Relaxed structures: I4/mmm TiAl3(001) on P63/mcm Ti5Si3(10-10)

8 cells of TiAl3(001) on 3 of Ti5Si3(10-10), with [100] along [1-210]; the film is strained by +0.3% and −2.5% in the plane and +0.5% along its normal. The learned potential PET-MAD placed the film on the substrate, for up to three pairs of terminations. DFT then relaxed up to 6 Å on each side of the interface, with the rest of the substrate held and the rest of the film rigid, and the same atoms of each slab alone.

The interface (72 Al, 36 Si and 84 Ti atoms), relaxed in r2SCAN+rVV10:
192
Lattice="0 7.44 0 -15.3106 0 0 0 0 38.4" pbc="T T F"
Si -14.046 2.916 7.317
Si -8.942 2.916 7.317
Si -3.839 2.916 7.317
Si -11.473 4.53 7.318
Si -6.37 4.53 7.318
Si -1.266 4.53 7.318
Ti -11.491 1.917 7.421
Ti -6.388 1.917 7.421
Ti -1.284 1.917 7.421
Ti -14.03 5.529 7.42
Ti -8.926 5.529 7.42
Ti -3.823 5.529 7.42
Ti -14.036 0.944 8.9
Ti -8.932 0.944 8.9
Ti -3.829 0.944 8.9
Ti -11.482 6.496 8.901
Ti -6.378 6.496 8.901
Ti -1.275 6.496 8.901
Ti -12.758 3.721 9.462
Ti -10.207 3.72 9.469
Ti -7.655 3.721 9.462
Ti -5.104 3.72 9.469
Ti -2.551 3.721 9.462
Ti 0 3.72 9.469
Si -11.485 1.449 9.851
Si -6.381 1.449 9.851
Si -1.277 1.449 9.851
Si -14.034 5.991 9.85
Si -8.931 5.991 9.85
Si -3.827 5.991 9.85
Si -14.032 2.254 11.226
Si -8.929 2.254 11.226
Si -3.825 2.254 11.226
Si -11.482 5.185 11.227
Si -6.379 5.185 11.227
Si -1.275 5.185 11.227
Ti -12.758 0 11.618
Ti -10.207 0 11.618
Ti -7.655 0 11.618
Ti -5.104 0 11.618
Ti -2.551 0 11.618
Ti 0 0 11.618
Ti -11.483 2.79 12.135
Ti -6.379 2.79 12.135
Ti -1.276 2.79 12.135
Ti -14.035 4.65 12.135
Ti -8.931 4.65 12.135
Ti -3.828 4.65 12.135
Ti -14.034 1.877 13.743
Ti -8.936 1.853 13.741
Ti -3.832 1.872 13.739
Ti -11.487 5.568 13.739
Ti -6.379 5.563 13.744
Ti -1.28 5.587 13.742
Si -11.485 0.802 13.752
Si -6.389 0.8 13.756
Si -1.269 0.812 13.76
Si -14.043 6.64 13.756
Si -8.924 6.628 13.76
Si -3.829 6.638 13.752
Ti -1.283 2.819 15.316
Ti -8.938 4.621 15.316
Ti -6.381 2.739 15.392
Ti -11.502 2.755 15.366
Ti -14.036 4.701 15.392
Ti -3.847 4.684 15.365
Ti -12.763 0.002 15.897
Ti -7.656 0.004 15.937
Ti -2.554 0.012 15.911
Ti -10.21 7.428 15.911
Ti -5.108 7.438 15.897
Ti -0.001 7.435 15.936
Si -14.06 2.327 16.233
Si -8.95 2.276 16.236
Si -3.827 2.32 16.223
Si -11.483 5.12 16.223
Si -6.405 5.112 16.233
Si -1.295 5.164 16.236
Si -11.551 1.444 17.749
Si -1.258 1.571 17.652
Si -8.913 5.868 17.652
Si -3.896 5.995 17.749
Si -6.303 1.437 17.821
Si -13.958 6.003 17.821
Ti -7.676 3.631 18.105
Ti -12.749 3.718 18.095
Ti -10.21 3.658 18.089
Ti -5.094 3.72 18.095
Ti -2.554 3.781 18.089
Ti -0.021 3.808 18.104
Ti -8.957 0.82 18.404
Ti -14.105 1.012 18.389
Ti -3.724 0.986 18.371
Ti -6.45 6.427 18.389
Ti -11.38 6.453 18.371
Ti -1.301 6.619 18.404
Ti -1.172 1.843 20.261
Ti -8.827 5.592 20.262
Ti -12.443 1.807 20.378
Ti -5.134 1.854 20.43
Ti -12.788 5.581 20.43
Ti -4.789 5.628 20.378
Ti -8.768 2.098 20.585
Al -14.443 3.512 20.584
Al -3.143 3.579 20.64
Al -10.797 3.856 20.641
Al -6.789 3.922 20.586
Ti -1.113 5.336 20.584
Al -10.615 0.013 20.71
Al -6.978 0.017 20.734
Al -14.633 7.418 20.732
Al -2.96 7.421 20.709
Al -8.799 0.006 22.708
Al -14.525 1.846 22.695
Al -10.698 1.895 22.663
Al -6.887 1.907 22.662
Al -3.071 1.851 22.691
Al -12.629 3.708 22.663
Al -4.973 3.726 22.663
Al -1.139 3.657 22.673
Al -8.794 3.778 22.674
Al -14.542 5.528 22.661
Al -3.043 5.54 22.663
Al -10.727 5.584 22.692
Al -6.87 5.588 22.696
Al -12.622 7.436 22.661
Al -4.966 7.439 22.661
Al -1.144 7.428 22.707
Ti -10.712 0 24.802
Ti -6.881 0 24.804
Al -12.619 1.851 24.805
Al -8.795 1.869 24.807
Al -4.975 1.854 24.803
Al -1.143 1.858 24.82
Ti -14.536 3.707 24.803
Ti -10.712 3.722 24.806
Ti -6.881 3.727 24.803
Ti -3.057 3.713 24.806
Al -12.63 5.58 24.802
Al -8.798 5.577 24.82
Al -4.963 5.583 24.806
Al -1.14 5.566 24.807
Ti -14.536 7.435 24.804
Ti -3.057 7.435 24.802
Al -14.538 1.858 26.942
Al -10.71 1.858 26.942
Al -6.883 1.858 26.942
Al -3.055 1.858 26.942
Al -14.538 5.578 26.942
Al -10.71 5.578 26.942
Al -6.883 5.578 26.942
Al -3.055 5.578 26.942
Al -12.626 3.717 26.955
Al -8.798 3.717 26.955
Al -4.97 3.717 26.955
Al -1.143 3.717 26.955
Al -12.626 7.437 26.955
Al -8.798 7.437 26.955
Al -4.97 7.437 26.955
Al -1.143 7.437 26.955
Ti -12.623 1.857 29.103
Ti -8.795 1.857 29.103
Ti -4.968 1.857 29.103
Ti -1.14 1.857 29.103
Al -14.538 3.717 29.05
Al -10.711 3.717 29.05
Al -6.883 3.717 29.05
Al -3.055 3.717 29.05
Ti -12.623 5.577 29.103
Ti -8.795 5.577 29.103
Ti -4.968 5.577 29.103
Ti -1.14 5.577 29.103
Al -14.538 7.437 29.05
Al -10.711 7.437 29.05
Al -6.883 7.437 29.05
Al -3.055 7.437 29.05
Al -14.54 1.86 31.166
Al -10.713 1.86 31.166
Al -6.885 1.86 31.166
Al -3.057 1.86 31.166
Al -12.624 3.719 31.166
Al -8.797 3.719 31.166
Al -4.969 3.719 31.166
Al -1.141 3.719 31.166
Al -14.54 5.58 31.166
Al -10.713 5.58 31.166
Al -6.885 5.58 31.166
Al -3.057 5.58 31.166
Al -12.624 7.439 31.166
Al -8.797 7.439 31.166
Al -4.969 7.439 31.166
Al -1.141 7.439 31.166

The strained slab of I4/mmm TiAl3(001) alone (72 Al and 24 Ti atoms), relaxed in r2SCAN+rVV10:
96
Lattice="0 7.44 0 -15.3106 0 0 0 0 24" pbc="T T F"
Al -14.549 3.718 6.58
Al -10.716 3.717 6.58
Al -6.893 3.718 6.581
Al -3.061 3.717 6.58
Al -14.544 7.437 6.581
Al -10.721 7.438 6.581
Al -6.889 7.437 6.581
Al -3.066 7.438 6.581
Ti -12.633 1.86 6.732
Ti -8.804 1.855 6.732
Ti -4.978 1.86 6.732
Ti -1.149 1.856 6.733
Ti -12.631 5.575 6.732
Ti -8.806 5.58 6.732
Ti -4.976 5.575 6.732
Ti -1.151 5.579 6.732
Al -14.546 1.857 8.81
Al -10.719 1.857 8.81
Al -6.891 1.857 8.81
Al -3.063 1.857 8.81
Al -12.633 3.717 8.82
Al -8.805 3.717 8.829
Al -4.977 3.717 8.82
Al -1.15 3.717 8.828
Al -14.546 5.577 8.81
Al -10.719 5.577 8.81
Al -6.891 5.577 8.81
Al -3.063 5.577 8.81
Al -12.633 7.437 8.829
Al -8.805 7.437 8.82
Al -4.977 7.437 8.828
Al -1.15 7.437 8.82
Al -12.633 1.859 10.953
Al -8.805 1.856 10.953
Al -4.977 1.859 10.953
Al -1.149 1.856 10.953
Ti -14.547 3.717 11
Ti -10.718 3.717 11
Ti -6.892 3.717 11
Ti -3.063 3.717 11.001
Al -12.632 5.576 10.953
Al -8.805 5.579 10.953
Al -4.977 5.576 10.953
Al -1.15 5.579 10.953
Ti -14.546 7.437 11.001
Ti -10.719 7.437 11.001
Ti -6.891 7.437 11
Ti -3.064 7.437 11.001
Al -14.546 1.858 13.131
Al -10.718 1.858 13.131
Al -6.891 1.858 13.131
Al -3.063 1.858 13.131
Al -12.634 3.717 13.144
Al -8.806 3.717 13.144
Al -4.978 3.717 13.144
Al -1.151 3.717 13.144
Al -14.546 5.578 13.131
Al -10.718 5.578 13.131
Al -6.891 5.578 13.131
Al -3.063 5.578 13.131
Al -12.634 7.437 13.144
Al -8.806 7.437 13.144
Al -4.978 7.437 13.144
Al -1.151 7.437 13.144
Al -14.546 3.717 15.239
Al -10.719 3.717 15.239
Al -6.891 3.717 15.239
Al -3.063 3.717 15.239
Al -14.546 7.437 15.239
Al -10.719 7.437 15.239
Al -6.891 7.437 15.239
Al -3.063 7.437 15.239
Ti -12.631 1.857 15.292
Ti -8.803 1.857 15.292
Ti -4.976 1.857 15.292
Ti -1.148 1.857 15.292
Ti -12.631 5.577 15.292
Ti -8.803 5.577 15.292
Ti -4.976 5.577 15.292
Ti -1.148 5.577 15.292
Al -14.548 1.86 17.355
Al -10.721 1.86 17.355
Al -6.893 1.86 17.355
Al -3.065 1.86 17.355
Al -12.632 3.719 17.355
Al -8.805 3.719 17.355
Al -4.977 3.719 17.355
Al -1.149 3.719 17.355
Al -14.548 5.58 17.355
Al -10.721 5.58 17.355
Al -6.893 5.58 17.355
Al -3.065 5.58 17.355
Al -12.632 7.439 17.355
Al -8.805 7.439 17.355
Al -4.977 7.439 17.355
Al -1.149 7.439 17.355

The interface (72 Al, 36 Si and 84 Ti atoms), relaxed in r2SCAN+rVV10:
192
Lattice="0 7.44 0 -15.3106 0 0 0 0 38.4" pbc="T T F"
Si -14.046 2.916 7.271
Si -8.942 2.916 7.271
Si -3.839 2.916 7.271
Si -11.473 4.53 7.272
Si -6.37 4.53 7.272
Si -1.266 4.53 7.272
Ti -11.491 1.917 7.375
Ti -6.388 1.917 7.375
Ti -1.284 1.917 7.375
Ti -14.03 5.529 7.374
Ti -8.926 5.529 7.374
Ti -3.823 5.529 7.374
Ti -14.036 0.944 8.854
Ti -8.932 0.944 8.854
Ti -3.829 0.944 8.854
Ti -11.482 6.496 8.854
Ti -6.378 6.496 8.854
Ti -1.275 6.496 8.854
Ti -12.758 3.721 9.415
Ti -10.207 3.72 9.423
Ti -7.655 3.721 9.415
Ti -5.104 3.72 9.423
Ti -2.551 3.721 9.415
Ti 0 3.72 9.423
Si -11.485 1.449 9.805
Si -6.381 1.449 9.805
Si -1.277 1.449 9.805
Si -14.034 5.991 9.804
Si -8.931 5.991 9.804
Si -3.827 5.991 9.804
Si -14.032 2.254 11.18
Si -8.929 2.254 11.18
Si -3.825 2.254 11.18
Si -11.482 5.185 11.181
Si -6.379 5.185 11.181
Si -1.275 5.185 11.181
Ti -12.758 0 11.571
Ti -10.207 0 11.572
Ti -7.655 0 11.571
Ti -5.104 0 11.572
Ti -2.551 0 11.571
Ti 0 0 11.572
Ti -11.483 2.79 12.089
Ti -6.379 2.79 12.089
Ti -1.276 2.79 12.089
Ti -14.035 4.65 12.089
Ti -8.931 4.65 12.089
Ti -3.828 4.65 12.089
Si -11.473 0.788 13.711
Si -6.379 0.831 13.703
Si -1.286 0.789 13.711
Ti -14.034 1.821 13.679
Ti -8.939 1.884 13.71
Ti -3.819 1.884 13.709
Ti -11.474 5.558 13.71
Ti -6.379 5.621 13.678
Ti -1.284 5.558 13.71
Si -14.034 6.61 13.703
Si -8.941 6.653 13.711
Si -3.817 6.653 13.711
Ti -6.379 2.898 15.185
Ti -14.035 4.544 15.186
Ti -11.487 2.741 15.322
Ti -1.272 2.741 15.321
Ti -8.927 4.702 15.323
Ti -3.832 4.702 15.322
Ti -10.207 0.001 15.904
Ti -2.551 0.002 15.903
Ti -7.671 0.055 15.858
Ti -5.087 0.055 15.857
Ti -12.742 7.389 15.857
Ti -0.016 7.387 15.857
Si -14.036 2.197 16.161
Si -8.926 2.34 16.221
Si -3.832 2.34 16.221
Si -11.489 5.103 16.221
Si -1.272 5.103 16.221
Si -6.379 5.246 16.16
Si -6.379 1.657 17.448
Si -14.033 5.787 17.448
Si -11.45 1.393 17.771
Si -1.307 1.394 17.768
Si -3.795 6.05 17.769
Si -8.962 6.05 17.771
Ti -15.275 3.565 17.963
Ti -12.795 3.563 17.963
Ti -7.619 3.88 17.962
Ti -5.139 3.88 17.962
Ti -10.206 3.723 18.166
Ti -2.551 3.722 18.166
Ti -14.034 0.693 18.328
Ti -6.378 6.751 18.327
Ti -8.795 1.108 18.443
Ti -3.962 1.107 18.443
Ti -11.619 6.335 18.442
Ti -1.138 6.337 18.442
Al -6.379 1.962 20.018
Al -14.034 5.49 20.018
Al -14.035 2.333 20.392
Al -6.378 5.115 20.391
Al -10.403 1.702 20.461
Al -2.352 1.702 20.459
Al -8.542 3.523 20.475
Al -4.215 3.523 20.475
Al -11.87 3.929 20.475
Al -0.887 3.93 20.475
Al -10.008 5.752 20.46
Al -2.75 5.752 20.459
Al -12.454 0.158 20.607
Al -0.303 0.157 20.608
Al -7.955 7.293 20.609
Al -4.802 7.293 20.609
Ti -8.283 1.804 22.568
Ti -4.473 1.804 22.569
Ti -12.135 1.927 22.579
Ti -0.622 1.928 22.579
Al -6.378 3.632 22.606
Al -10.206 3.726 22.629
Al -2.551 3.726 22.63
Al -14.034 3.82 22.605
Ti -8.278 5.525 22.58
Ti -4.479 5.525 22.58
Ti -12.128 5.648 22.569
Ti -0.629 5.647 22.569
Al -10.206 0.006 22.675
Al -2.55 0.006 22.674
Al -14.034 0.062 22.773
Al -6.378 7.39 22.776
Al -6.378 1.844 24.75
Al -14.034 1.9 24.746
Al -10.211 1.882 24.738
Al -2.545 1.882 24.738
Al -8.288 3.702 24.73
Al -4.469 3.702 24.73
Al -12.124 3.751 24.73
Al -0.632 3.751 24.73
Al -14.034 5.609 24.749
Al -10.201 5.57 24.738
Al -6.378 5.552 24.747
Al -2.556 5.57 24.738
Al -12.105 0.012 24.757
Al -8.307 0.001 24.758
Al -4.449 0.001 24.758
Al -0.652 0.012 24.757
Ti -14.033 0.006 26.874
Ti -10.206 0.006 26.874
Ti -6.378 0.006 26.874
Ti -2.55 0.006 26.874
Al -12.121 1.866 26.935
Al -8.293 1.866 26.935
Al -4.465 1.866 26.935
Al -0.638 1.866 26.935
Ti -14.033 3.726 26.874
Ti -10.206 3.726 26.874
Ti -6.378 3.726 26.874
Ti -2.55 3.726 26.874
Al -12.121 5.586 26.935
Al -8.293 5.586 26.935
Al -4.465 5.586 26.935
Al -0.638 5.586 26.935
Al -12.121 0.007 29.087
Al -8.293 0.007 29.087
Al -4.466 0.007 29.087
Al -0.638 0.007 29.087
Al -14.035 1.866 29.075
Al -10.207 1.866 29.075
Al -6.379 1.866 29.075
Al -2.552 1.866 29.075
Al -12.121 3.727 29.087
Al -8.293 3.727 29.087
Al -4.466 3.727 29.087
Al -0.638 3.727 29.087
Al -14.035 5.586 29.075
Al -10.207 5.586 29.075
Al -6.379 5.586 29.075
Al -2.552 5.586 29.075
Ti -12.122 1.865 31.146
Ti -8.294 1.865 31.146
Ti -4.466 1.865 31.146
Ti -0.639 1.865 31.146
Ti -12.122 5.585 31.146
Ti -8.294 5.585 31.146
Ti -4.466 5.585 31.146
Ti -0.639 5.585 31.146
Al -14.035 0.005 31.239
Al -10.208 0.005 31.239
Al -6.38 0.005 31.239
Al -2.552 0.005 31.239
Al -14.035 3.725 31.239
Al -10.208 3.725 31.239
Al -6.38 3.725 31.239
Al -2.552 3.725 31.239

The strained slab of I4/mmm TiAl3(001) alone (72 Al and 24 Ti atoms), relaxed in r2SCAN+rVV10:
96
Lattice="0 7.44 0 -15.3106 0 0 0 0 24" pbc="T T F"
Al -12.122 0.012 6.67
Al -8.294 0.012 6.671
Al -4.467 0.012 6.671
Al -0.639 0.012 6.671
Al -14.036 1.873 6.667
Al -10.209 1.873 6.667
Al -6.381 1.873 6.667
Al -2.553 1.873 6.667
Al -12.122 3.732 6.67
Al -8.294 3.732 6.671
Al -4.467 3.732 6.671
Al -0.639 3.732 6.671
Al -14.036 5.593 6.667
Al -10.209 5.593 6.667
Al -6.381 5.593 6.667
Al -2.553 5.593 6.667
Ti -12.122 1.872 8.688
Ti -8.294 1.872 8.688
Ti -4.467 1.872 8.688
Ti -0.639 1.872 8.688
Ti -12.122 5.592 8.688
Ti -8.294 5.592 8.688
Ti -4.467 5.592 8.688
Ti -0.639 5.592 8.688
Al -14.036 0.013 8.777
Al -10.208 0.013 8.777
Al -6.38 0.013 8.777
Al -2.553 0.013 8.777
Al -14.036 3.732 8.777
Al -10.208 3.732 8.777
Al -6.38 3.732 8.777
Al -2.553 3.732 8.777
Al -12.121 0.012 10.853
Al -8.293 0.012 10.853
Al -4.466 0.012 10.853
Al -0.638 0.012 10.853
Al -14.035 1.872 10.854
Al -10.208 1.872 10.854
Al -6.38 1.872 10.854
Al -2.552 1.872 10.854
Al -12.121 3.732 10.853
Al -8.293 3.732 10.853
Al -4.466 3.732 10.853
Al -0.638 3.732 10.853
Al -14.035 5.592 10.854
Al -10.208 5.592 10.854
Al -6.38 5.592 10.854
Al -2.552 5.592 10.854
Ti -14.034 0.012 12.979
Ti -10.206 0.012 12.979
Ti -6.378 0.012 12.979
Ti -2.551 0.012 12.979
Al -12.121 1.871 13.04
Al -8.293 1.871 13.04
Al -4.466 1.871 13.04
Al -0.638 1.871 13.04
Ti -14.034 3.732 12.979
Ti -10.206 3.732 12.979
Ti -6.378 3.732 12.979
Ti -2.551 3.732 12.979
Al -12.121 5.591 13.04
Al -8.293 5.591 13.04
Al -4.466 5.591 13.04
Al -0.638 5.591 13.04
Al -12.121 0.013 15.192
Al -8.294 0.013 15.192
Al -4.466 0.013 15.192
Al -0.638 0.013 15.192
Al -14.035 1.872 15.18
Al -10.207 1.872 15.18
Al -6.38 1.872 15.18
Al -2.552 1.872 15.18
Al -12.121 3.733 15.192
Al -8.294 3.733 15.192
Al -4.466 3.733 15.192
Al -0.638 3.733 15.192
Al -14.035 5.592 15.18
Al -10.207 5.592 15.18
Al -6.38 5.592 15.18
Al -2.552 5.592 15.18
Al -14.036 0.01 17.344
Al -10.208 0.01 17.344
Al -6.38 0.01 17.344
Al -2.552 0.01 17.344
Ti -12.122 1.87 17.251
Ti -8.294 1.87 17.251
Ti -4.467 1.87 17.251
Ti -0.639 1.87 17.251
Al -14.036 3.73 17.344
Al -10.208 3.73 17.344
Al -6.38 3.73 17.344
Al -2.552 3.73 17.344
Ti -12.122 5.59 17.251
Ti -8.294 5.59 17.251
Ti -4.467 5.59 17.251
Ti -0.639 5.59 17.251

The interface (72 Al, 36 Si and 84 Ti atoms), relaxed in r2SCAN+rVV10:
192
Lattice="0 7.44 0 -15.3106 0 0 0 0 38.4" pbc="T T F"
Si -14.034 2.251 7.193
Si -8.931 2.251 7.193
Si -3.827 2.251 7.193
Si -11.484 5.204 7.192
Si -6.381 5.204 7.192
Si -1.277 5.204 7.192
Ti -12.76 0.009 7.564
Ti -10.207 0.006 7.561
Ti -7.657 0.009 7.564
Ti -5.103 0.006 7.561
Ti -2.553 0.009 7.564
Ti 0 0.006 7.561
Ti -14.032 4.681 8.035
Ti -8.929 4.681 8.035
Ti -3.825 4.681 8.035
Ti -11.477 2.777 8.05
Ti -6.374 2.777 8.05
Ti -1.27 2.777 8.05
Si -11.481 0.818 9.695
Si -6.377 0.818 9.695
Si -1.274 0.818 9.695
Ti -14.033 1.898 9.73
Ti -8.93 1.898 9.73
Ti -3.826 1.898 9.73
Ti -11.485 5.544 9.73
Ti -6.382 5.544 9.73
Ti -1.278 5.544 9.73
Si -14.036 6.625 9.693
Si -8.933 6.625 9.693
Si -3.829 6.625 9.693
Ti -11.484 2.793 11.31
Ti -6.38 2.793 11.31
Ti -1.277 2.793 11.31
Ti -14.037 4.647 11.308
Ti -8.933 4.647 11.308
Ti -3.83 4.647 11.308
Ti -12.759 0.001 11.837
Ti -10.206 0 11.838
Ti -7.655 0.001 11.837
Ti -5.103 0 11.838
Ti -2.552 0.001 11.837
Ti 0.001 0 11.838
Si -14.035 2.261 12.219
Si -8.931 2.261 12.219
Si -3.828 2.261 12.219
Si -11.483 5.179 12.219
Si -6.379 5.179 12.219
Si -1.276 5.179 12.219
Si -11.483 1.459 13.608
Si -6.379 1.459 13.608
Si -1.276 1.459 13.608
Si -14.035 5.981 13.608
Si -8.931 5.981 13.608
Si -3.828 5.981 13.608
Ti -15.304 3.721 14.006
Ti -12.758 3.723 14.025
Ti -10.208 3.723 14.025
Ti -7.662 3.721 14.006
Ti -5.11 3.724 13.989
Ti -2.546 3.725 13.99
Ti -14.033 0.927 14.502
Ti -8.934 0.928 14.501
Ti -3.828 0.929 14.46
Ti -11.483 6.522 14.542
Ti -6.366 6.507 14.577
Ti -1.29 6.507 14.577
Ti -11.483 1.841 16.04
Ti -6.385 1.792 16.101
Ti -1.272 1.791 16.101
Si -14.053 2.868 16.147
Si -8.914 2.869 16.147
Si -3.828 2.874 16.091
Ti -3.828 5.504 16.131
Si -6.382 4.47 16.166
Si -1.274 4.469 16.166
Si -11.483 4.564 16.192
Ti -14.037 5.592 16.153
Ti -8.929 5.592 16.152
Ti -3.829 0.72 17.371
Ti -14.045 0.871 17.79
Ti -8.921 0.871 17.788
Ti -6.285 6.28 17.951
Ti -1.37 6.279 17.954
Ti -11.484 6.313 18.117
Ti -7.595 3.421 18.296
Ti -0.063 3.419 18.296
Ti -5.06 3.574 18.283
Ti -2.597 3.574 18.283
Ti -12.814 3.69 18.293
Ti -10.153 3.693 18.294
Si -11.482 1.413 18.373
Si -6.17 1.247 18.561
Si -1.488 1.246 18.561
Si -14.266 5.867 18.657
Si -8.698 5.87 18.655
Si -3.828 5.925 18.659
Ti -3.832 0.806 20.253
Ti -15.303 0.506 20.506
Ti -7.67 0.506 20.504
Al -13.577 2.52 20.557
Al -9.398 2.519 20.558
Ti -11.489 0.854 20.698
Al -5.868 2.619 20.709
Al -1.794 2.618 20.708
Ti -11.488 4.351 20.669
Ti -3.831 4.4 20.713
Ti -15.265 4.591 20.685
Ti -7.71 4.59 20.685
Al -5.669 6.273 20.732
Al -1.994 6.275 20.733
Al -13.204 6.337 20.794
Al -9.772 6.337 20.788
Al -5.774 0.719 22.733
Al -1.891 0.719 22.734
Al -13.411 0.738 22.784
Al -9.564 0.737 22.782
Al -15.303 2.586 22.774
Al -11.487 2.583 22.82
Al -7.672 2.586 22.773
Al -3.832 2.555 22.75
Al -13.389 4.434 22.791
Al -9.586 4.435 22.79
Al -5.747 4.444 22.806
Al -1.916 4.444 22.806
Al -15.3 6.299 22.807
Al -7.675 6.299 22.805
Al -3.832 6.314 22.787
Al -11.487 6.314 22.876
Al -11.487 0.73 24.944
Al -7.66 0.717 24.913
Al -3.832 0.727 24.896
Al -0.004 0.717 24.913
Ti -13.407 2.578 24.929
Ti -9.568 2.578 24.929
Ti -5.744 2.565 24.906
Ti -1.921 2.565 24.906
Al -11.487 4.43 24.935
Al -7.653 4.441 24.921
Al -3.832 4.429 24.915
Al -0.011 4.441 24.921
Ti -13.403 6.301 24.942
Ti -9.572 6.3 24.942
Ti -5.74 6.31 24.91
Ti -1.924 6.31 24.91
Al -13.401 0.718 27.059
Al -9.573 0.718 27.059
Al -5.746 0.718 27.059
Al -1.918 0.718 27.059
Al -11.489 2.577 27.073
Al -7.661 2.577 27.073
Al -3.833 2.577 27.073
Al -0.006 2.577 27.073
Al -13.401 4.438 27.059
Al -9.573 4.438 27.059
Al -5.746 4.438 27.059
Al -1.918 4.438 27.059
Al -11.489 6.297 27.073
Al -7.661 6.297 27.073
Al -3.833 6.297 27.073
Al -0.006 6.297 27.073
Ti -11.486 0.717 29.221
Ti -7.658 0.717 29.221
Ti -3.831 0.717 29.221
Ti -0.003 0.717 29.221
Al -13.401 2.578 29.168
Al -9.574 2.578 29.168
Al -5.746 2.578 29.168
Al -1.918 2.578 29.168
Ti -11.486 4.437 29.221
Ti -7.658 4.437 29.221
Ti -3.831 4.437 29.221
Ti -0.003 4.437 29.221
Al -13.401 6.298 29.168
Al -9.574 6.298 29.168
Al -5.746 6.298 29.168
Al -1.918 6.298 29.168
Al -13.403 0.72 31.284
Al -9.576 0.72 31.284
Al -5.748 0.72 31.284
Al -1.92 0.72 31.284
Al -11.487 2.579 31.284
Al -7.66 2.579 31.284
Al -3.832 2.579 31.284
Al -0.004 2.579 31.284
Al -13.403 4.44 31.284
Al -9.576 4.44 31.284
Al -5.748 4.44 31.284
Al -1.92 4.44 31.284
Al -11.487 6.299 31.284
Al -7.66 6.299 31.284
Al -3.832 6.299 31.284
Al -0.004 6.299 31.284
